Relaxed structures from a DFT study of these cases:
- interstitial H in NbAl3 (I4/mmm)
- a neutral Al vacancy in NbAl3 (I4/mmm); the lowest of the inequivalent Al sites
- H trapped at a vacancy of Al in NbAl3 (I4/mmm); the lowest of the inequivalent Al sites
- a neutral Nb vacancy in NbAl3 (I4/mmm)
- H trapped at a vacancy of Nb in NbAl3 (I4/mmm)
- H migration by the interstitial mechanism in NbAl3 (I4/mmm)

They can include metastable forms, forms that only their symmetry keeps from distorting, and reference structures, such as a clean host or a free molecule. Many lattices were held, and may come from another functional. Learned potentials proposed many of the starting structures, and made any amorphous part.

A supercell (81 Al, 1 H and 27 Nb atoms), relaxed in r2SCAN:
109
Lattice="0 -11.5035 0 -11.5035 0 0 5.7518 -5.7518 -12.8684" pbc="T T T"
Nb -1.917 -17.252 -12.866
Al -3.833 -15.337 -12.863
Al -0.001 -15.337 -12.862
Nb -5.749 -13.421 -12.866
Nb -1.917 -13.421 -12.866
Nb 1.914 -13.42 -12.866
Al -3.833 -11.505 -12.863
Al -0.001 -11.505 -12.863
Nb -1.917 -9.589 -12.866
Al 3.835 -15.329 -12.842
Al 3.835 -11.513 -12.841
Al -3.825 -7.669 -12.842
Al -0.009 -7.669 -12.842
Al 3.835 -7.669 -12.798
Al -5.749 -15.336 -10.722
Al -1.917 -15.336 -10.723
Al 1.915 -15.336 -10.722
Al -3.833 -13.421 -10.723
Al -0.001 -13.421 -10.723
Al 3.835 -13.421 -10.719
Al -5.749 -11.505 -10.722
Al -1.917 -11.505 -10.723
Al 1.915 -11.505 -10.722
Al -3.833 -9.588 -10.722
Al -0.001 -9.589 -10.722
Al 3.834 -9.589 -10.717
Al -5.749 -7.669 -10.717
Al -1.917 -7.669 -10.719
Al 1.914 -7.669 -10.717
Al -3.833 -5.749 -10.722
Al -0.001 -5.749 -10.722
Al 3.835 -5.749 -10.717
Al -5.753 -13.421 -8.581
Al -1.917 -13.421 -8.58
Al 1.918 -13.421 -8.581
Nb -3.835 -11.503 -8.578
Nb 0 -11.503 -8.578
Nb 3.835 -11.503 -8.579
Al -5.752 -9.586 -8.576
Al -1.917 -9.585 -8.581
Al 1.917 -9.586 -8.576
Nb -3.835 -7.669 -8.579
Nb 0 -7.669 -8.579
Nb 3.835 -7.669 -8.579
Al -5.752 -5.752 -8.576
Al -1.917 -5.752 -8.581
Al 1.917 -5.751 -8.576
Nb -3.835 -3.835 -8.578
Nb 0 -3.834 -8.578
Nb 3.835 -3.834 -8.579
Al -7.669 -13.421 -6.435
Al -3.842 -13.42 -6.443
Al 0.007 -13.42 -6.443
Al -5.754 -11.501 -6.435
Al -1.917 -11.496 -6.443
Al 1.919 -11.501 -6.435
Al -7.669 -9.585 -6.434
Al -3.837 -9.584 -6.435
Al 0.003 -9.584 -6.435
Al -5.753 -7.669 -6.434
Al -1.917 -7.669 -6.435
Al 1.918 -7.669 -6.434
Al -7.669 -5.753 -6.434
Al -3.837 -5.754 -6.435
Al 0.003 -5.754 -6.435
Al -5.754 -3.837 -6.435
Al -1.917 -3.842 -6.443
Al 1.919 -3.837 -6.435
Al -7.669 -11.504 -4.292
Al -3.84 -11.498 -4.296
Al 0.006 -11.498 -4.296
Nb -5.753 -9.585 -4.29
Nb -1.917 -9.591 -4.285
Nb 1.918 -9.585 -4.29
Al -7.669 -7.669 -4.292
Al -3.835 -7.669 -4.292
Al 0 -7.669 -4.292
Nb -5.753 -5.753 -4.29
Nb 1.919 -5.753 -4.29
Nb -1.917 -5.746 -4.285
Al -7.669 -3.834 -4.292
Al -3.841 -3.84 -4.296
Al 0.006 -3.84 -4.296
Nb -5.747 -1.917 -4.285
Nb -1.918 -1.917 -4.284
Nb 1.912 -1.917 -4.285
H -1.917 -1.922 -2.448
Al -9.575 -11.489 -2.145
Al -5.763 -11.489 -2.145
Al -1.918 -11.436 -2.121
Al -7.669 -9.58 -2.144
Al -3.848 -9.575 -2.145
Al 0.014 -9.575 -2.145
Al -9.58 -7.669 -2.144
Al -5.758 -7.669 -2.144
Al -1.917 -7.669 -2.137
Al -7.669 -5.757 -2.144
Al -3.849 -5.763 -2.145
Al 0.014 -5.763 -2.145
Al -1.917 -3.904 -2.12
Al -9.575 -3.848 -2.145
Al -5.763 -3.848 -2.145
Al -7.669 -1.917 -2.137
Al -3.903 -1.918 -2.12
Al 0.068 -1.917 -2.121
Nb -3.833 -11.505 -0.009
Nb -0.002 -11.505 -0.01
Nb -3.833 -3.833 -0.009
Nb -0.002 -3.833 -0.009

A supercell (80 Al, 1 H and 27 Nb atoms), relaxed in r2SCAN:
108
Lattice="0 -11.5035 0 -11.5035 0 0 5.7518 -5.7518 -12.8684" pbc="T T T"
H 4.914 -7.668 -12.856
Al 3.826 -9.569 -10.762
Al 1.942 -7.67 -10.786
Al 3.827 -5.769 -10.762
Al -5.755 -15.346 -10.728
Al -1.92 -15.341 -10.725
Al 1.92 -15.338 -10.73
Al -3.838 -13.421 -10.726
Al -0.001 -13.421 -10.724
Al 3.837 -13.421 -10.728
Al -5.756 -11.496 -10.728
Al -1.92 -11.501 -10.725
Al 1.92 -11.504 -10.73
Al -3.839 -9.573 -10.727
Al 0.006 -9.584 -10.729
Al -5.773 -7.669 -10.737
Al -1.909 -7.669 -10.723
Al -3.839 -5.766 -10.727
Al 0.006 -5.754 -10.729
Al -5.751 -13.421 -8.579
Al -1.919 -13.421 -8.577
Al 1.919 -13.421 -8.585
Nb -7.666 -11.504 -8.579
Nb -3.835 -11.502 -8.579
Nb -0.002 -11.506 -8.576
Al -5.753 -9.583 -8.592
Al -1.914 -9.586 -8.581
Al 1.92 -9.584 -8.606
Nb -3.828 -7.669 -8.571
Nb 0.001 -7.669 -8.577
Nb 3.835 -7.669 -8.591
Al -5.753 -5.755 -8.592
Al -1.915 -5.752 -8.581
Al 1.92 -5.754 -8.607
Nb -7.666 -3.834 -8.579
Nb -3.835 -3.836 -8.579
Nb -0.002 -3.833 -8.576
Al -7.668 -13.421 -6.434
Al -3.835 -13.421 -6.427
Al 0.001 -13.421 -6.431
Al -5.749 -11.502 -6.432
Al -1.918 -11.503 -6.429
Al 1.917 -11.503 -6.436
Al -7.67 -9.587 -6.438
Al -3.834 -9.587 -6.431
Al 0.002 -9.588 -6.434
Al -5.751 -7.669 -6.435
Al -1.916 -7.669 -6.433
Al 1.917 -7.669 -6.439
Al -7.67 -5.752 -6.438
Al -3.834 -5.751 -6.431
Al 0.002 -5.751 -6.434
Al -5.75 -3.836 -6.432
Al -1.918 -3.835 -6.429
Al 1.917 -3.836 -6.436
Nb -9.58 -13.421 -4.296
Al -7.667 -11.504 -4.285
Al -3.832 -11.506 -4.259
Al -0.001 -11.507 -4.274
Nb -5.753 -9.585 -4.29
Nb -1.915 -9.586 -4.287
Nb 1.917 -9.588 -4.288
Al -7.671 -7.669 -4.29
Al -3.833 -7.669 -4.281
Al 0.001 -7.669 -4.287
Nb -5.753 -5.754 -4.29
Nb -1.914 -5.752 -4.287
Nb 1.917 -5.75 -4.288
Al -7.666 -3.834 -4.286
Al -3.832 -3.832 -4.26
Al -0.002 -3.831 -4.274
Nb -5.751 -1.917 -4.29
Nb -1.917 -1.917 -4.276
Al -9.59 -11.517 -2.139
Al -5.746 -11.506 -2.137
Al -1.925 -11.521 -2.104
Al -7.671 -9.59 -2.142
Al -3.831 -9.586 -2.136
Al -0.004 -9.594 -2.139
Al -9.589 -7.669 -2.14
Al -5.753 -7.669 -2.142
Al -1.915 -7.669 -2.138
Al -3.832 -5.752 -2.136
Al -7.671 -5.749 -2.142
Al -0.004 -5.744 -2.139
Al -9.59 -3.822 -2.139
Al -5.746 -3.833 -2.137
Al -1.925 -3.817 -2.103
Al -7.66 -1.918 -2.144
Al -3.81 -1.918 -2.081
Al -0.021 -1.917 -2.13
Nb -3.86 -11.474 0.001
Al -9.593 -9.599 0.001
Al -5.748 -9.585 0.001
Al -1.917 -9.625 0.001
Nb -7.674 -7.669 0.001
Nb -3.824 -7.669 0.001
Nb -0.007 -7.669 0.001
Al -5.749 -5.754 0.001
Al -9.593 -5.739 0.001
Al -1.917 -5.714 0.001
Nb -3.861 -3.865 0.001
Nb -7.662 -3.833 0.001
Nb -0.004 -3.793 0.001
Al -9.565 -1.918 0
Al -5.713 -1.917 0.001
Nb -7.662 -0.002 0.001
Nb -0.003 -0.043 0.001

A supercell (81 Al, 1 H and 26 Nb atoms), relaxed in r2SCAN:
108
Lattice="0 -11.5035 0 -11.5035 0 0 5.7518 -5.7518 -12.8684" pbc="T T T"
Nb -5.751 -13.431 -12.865
Nb -5.751 -9.577 -12.865
Nb -1.926 -5.752 -12.865
Nb 1.927 -5.752 -12.865
H -5.755 -5.76 -11.186
Al -5.75 -15.29 -10.703
Al -1.909 -15.323 -10.74
Al 1.911 -15.324 -10.74
Al -3.819 -13.414 -10.74
Al 0.001 -13.419 -10.728
Al 3.82 -13.415 -10.74
Al -5.751 -11.504 -10.706
Al -1.914 -11.504 -10.728
Al 1.915 -11.505 -10.728
Al -3.819 -9.593 -10.74
Al 0 -9.589 -10.728
Al 3.819 -9.594 -10.74
Al -5.752 -7.717 -10.703
Al -1.91 -7.684 -10.741
Al 1.91 -7.685 -10.74
Al -3.786 -5.752 -10.703
Al 0 -5.752 -10.706
Al 3.787 -5.753 -10.703
Nb -3.844 -15.348 -8.606
Nb 0 -15.334 -8.575
Nb 3.845 -15.348 -8.607
Al -5.751 -13.411 -8.575
Al -1.919 -13.423 -8.585
Al 1.919 -13.423 -8.586
Nb -3.829 -11.504 -8.575
Nb 0 -11.504 -8.577
Nb 3.83 -11.504 -8.575
Al -5.752 -9.597 -8.575
Al -1.918 -9.585 -8.586
Al 1.919 -9.585 -8.586
Nb -3.844 -7.66 -8.607
Nb 0 -7.674 -8.575
Nb 3.844 -7.66 -8.606
Al -1.907 -5.752 -8.576
Al 1.908 -5.752 -8.575
Al -5.751 -5.752 -8.527
Al -7.668 -13.416 -6.437
Al -3.835 -13.416 -6.436
Al 0 -13.417 -6.438
Al -5.751 -11.504 -6.435
Al -1.913 -11.504 -6.438
Al 1.913 -11.504 -6.438
Al -7.668 -9.592 -6.436
Al -3.835 -9.592 -6.437
Al 0 -9.591 -6.438
Al -5.751 -7.672 -6.429
Al -1.912 -7.669 -6.437
Al 1.912 -7.669 -6.436
Al -7.671 -5.752 -6.429
Al -3.832 -5.753 -6.429
Al 0 -5.752 -6.435
Al -5.751 -3.833 -6.429
Al -1.912 -3.836 -6.437
Al 1.912 -3.836 -6.436
Nb -5.751 -13.424 -4.299
Al -7.667 -11.504 -4.279
Al -3.836 -11.504 -4.279
Nb -5.751 -9.584 -4.299
Nb -1.914 -9.59 -4.285
Nb 1.915 -9.59 -4.285
Al -7.671 -7.672 -4.284
Al -3.832 -7.672 -4.284
Al 0 -7.668 -4.279
Nb -5.751 -5.752 -4.297
Nb -1.919 -5.752 -4.299
Nb 1.92 -5.752 -4.299
Al -7.671 -3.833 -4.284
Al -3.832 -3.832 -4.284
Al 0 -3.836 -4.279
Nb -1.914 -1.915 -4.285
Nb 1.915 -1.915 -4.285
Al 0 -11.504 -4.241
Al -9.571 -11.503 -2.161
Al -5.751 -11.504 -2.161
Al -1.932 -11.505 -2.161
Al 0.001 -9.572 -2.161
Al 0 -5.752 -2.161
Al 0 -1.933 -2.161
Al -7.667 -9.579 -2.138
Al -3.835 -9.58 -2.137
Al -9.578 -7.668 -2.138
Al -5.751 -7.67 -2.146
Al -1.924 -7.669 -2.137
Al -7.669 -5.752 -2.146
Al -3.834 -5.753 -2.146
Al -9.579 -3.836 -2.138
Al -5.752 -3.835 -2.146
Al -1.925 -3.837 -2.138
Al -7.668 -1.925 -2.138
Al -3.836 -1.926 -2.138
Al -9.658 -9.659 -0.015
Al -1.847 -9.657 -0.014
Al -5.752 -9.58 -0.005
Nb -7.676 -7.676 -0.004
Nb -3.828 -7.675 -0.004
Al -9.579 -5.753 -0.005
Al -5.752 -5.753 -0.004
Al -1.923 -5.752 -0.005
Nb -7.674 -3.829 -0.004
Nb -3.828 -3.829 -0.004
Al -5.751 -1.924 -0.005
Al -9.656 -1.848 -0.016
Al -1.846 -1.847 -0.016
